Relaxed structures from a DFT study of B on Si's site next to N on O's site in Si2N2O (Cmc21)

They can include metastable forms, forms that only their symmetry keeps from distorting, and reference structures, such as a clean host or a free molecule. Many lattices were held, and may come from another functional. Learned potentials proposed many of the starting structures, and made any amorphous part.

A supercell with the defect (1 B, 65 N, 31 O and 63 Si atoms, charge +2), relaxed in r2SCAN:
160
Lattice="4.4423 8.2515 -9.7118 -4.4423 -8.2515 -9.7118 -13.327 -2.7505 0" pbc="T T T"
N -2.149 -0.499 -18.606
Si -11.761 -3.582 -16.985
Si -10.464 -0.823 -16.951
Si -7.319 -0.834 -16.994
Si -1.613 -0.772 -16.962
O -13.355 -3.859 -16.9
O -8.9 -1.184 -16.781
N -11.404 -2.07 -16.241
N -6.388 -2.069 -16.239
N -2.499 -2.036 -16.233
N -6.989 0.683 -16.243
N -1.948 0.716 -16.187
Si -10.457 -4.679 -14.564
Si -7.304 -4.67 -14.595
Si -11.749 -1.923 -14.55
Si -6.022 -1.923 -14.564
Si -2.88 -1.901 -14.556
Si -10.462 0.838 -14.565
Si -7.328 0.826 -14.563
Si -1.56 0.839 -14.521
O -8.877 -4.366 -14.34
O -4.452 -1.586 -14.31
O -8.896 1.176 -14.306
O 0.013 1.154 -14.295
N -10.812 -6.192 -13.808
N -11.373 -3.435 -13.811
N -6.384 -3.447 -13.812
N -2.512 -3.423 -13.826
N -10.819 -0.675 -13.819
N -6.962 -0.691 -13.815
N -1.934 -0.68 -13.799
N -6.379 2.064 -13.824
N -2.481 2.085 -13.791
Si -7.367 -6.303 -12.196
Si -2.882 -3.568 -12.157
Si -5.982 1.883 -12.161
Si -10.464 -6.338 -12.132
Si -11.744 -3.576 -12.133
Si -6.012 -3.595 -12.141
Si -10.461 -0.81 -12.139
Si -7.321 -0.842 -12.14
Si -1.553 -0.836 -12.13
Si -2.849 1.918 -12.125
Si -1.574 4.688 -12.13
Si 1.566 4.699 -12.149
O -8.879 -6.728 -11.858
O -13.311 -3.93 -11.884
O -4.444 -3.924 -11.887
O -8.894 -1.14 -11.876
O -4.417 1.561 -11.893
O 0.004 4.408 -11.859
N -15.277 -7.57 -11.405
N -11.4 -7.565 -11.382
N -6.912 -4.879 -11.369
N -10.794 -4.816 -11.39
N -11.392 -2.053 -11.393
N -6.41 -2.1 -11.383
N -2.503 -2.072 -11.392
N -10.825 0.718 -11.399
N -6.923 0.664 -11.391
N -1.911 0.682 -11.387
N -6.318 3.409 -11.396
N -2.491 3.437 -11.383
N 1.99 6.247 -11.417
N -5.563 -7.589 -10.49
Si -15.736 -10.282 -9.773
Si -14.909 -7.386 -9.741
Si -11.759 -7.426 -9.707
Si -10.452 -4.673 -9.709
Si -7.299 -4.684 -9.696
Si -11.749 -1.904 -9.717
Si -6.024 -1.938 -9.712
Si -2.886 -1.918 -9.725
Si -7.307 0.8 -9.722
Si -1.558 0.823 -9.714
Si -10.443 0.867 -9.726
Si -5.96 3.492 -9.725
Si -2.845 3.577 -9.711
Si -1.588 6.333 -9.721
Si 1.565 6.388 -9.743
O -13.342 -7.125 -9.461
O -8.869 -4.39 -9.464
O -4.456 -1.597 -9.474
O -8.868 1.171 -9.481
O -0.01 6.667 -9.536
O 0.007 1.152 -9.443
O -4.424 3.91 -9.447
B -6.461 -7.372 -9.339
N -11.39 -8.934 -8.954
N -10.838 -6.183 -8.954
N -6.371 -3.458 -8.952
N -11.361 -3.416 -8.967
N -2.532 -3.446 -8.979
N -6.96 -0.706 -8.961
N -1.94 -0.693 -8.978
N -10.837 -0.639 -8.974
N -6.364 2.029 -8.956
N -2.5 2.062 -8.971
N -6.893 4.78 -8.964
N -1.933 4.825 -8.962
N 2.003 4.912 -8.972
N -15.307 -8.918 -8.946
N -6.98 -6.186 -8.849
Si -10.495 -6.33 -7.274
Si -11.756 -3.566 -7.299
Si -6.023 -3.578 -7.268
Si -2.891 -3.587 -7.304
Si -10.462 -0.803 -7.303
Si -7.325 -0.834 -7.285
Si -1.568 -0.838 -7.31
Si -6.013 1.906 -7.274
Si -2.865 1.925 -7.301
Si -1.555 4.682 -7.293
Si 1.593 4.713 -7.304
Si -7.375 -6.309 -7.165
O -13.325 -3.916 -7.052
O 0.024 4.376 -7.074
O -8.932 -6.678 -6.966
O -4.454 -3.936 -7.029
O -8.898 -1.152 -7.037
O -4.437 1.62 -7.019
N -2.526 -2.075 -6.579
N -11.403 -2.044 -6.558
N -10.811 0.718 -6.557
N -1.932 0.681 -6.565
N -15.273 -7.562 -6.534
N -10.825 -4.806 -6.54
N -6.967 -4.793 -6.496
N -6.388 -2.066 -6.53
N -6.946 0.675 -6.529
N -6.417 3.422 -6.526
N -2.472 3.43 -6.543
Si -10.432 -4.68 -4.877
Si -11.746 -1.915 -4.887
Si -6.022 -1.909 -4.858
Si -2.903 -1.938 -4.918
Si -7.317 0.831 -4.857
Si -1.556 0.817 -4.906
Si -10.455 0.861 -4.885
Si -7.3 -4.655 -4.818
O -8.874 -4.353 -4.579
O -4.449 -1.562 -4.625
O 0.006 1.137 -4.595
O -8.886 1.175 -4.606
N -1.909 -0.727 -4.213
N -11.328 -3.413 -4.132
N -6.366 -3.417 -4.091
N -2.521 -3.421 -4.115
N -10.833 -0.659 -4.14
N -6.956 -0.678 -4.102
N -2.504 2.046 -4.127
Si -1.432 -0.976 -2.617
Si -11.669 -3.633 -2.482
Si -10.436 -0.785 -2.493
Si -7.316 -0.821 -2.432
O -13.226 -4.035 -2.304
O -8.894 -1.149 -2.181
N -1.742 0.646 -1.905
N -11.336 -2.086 -1.715
N -6.414 -2.062 -1.673
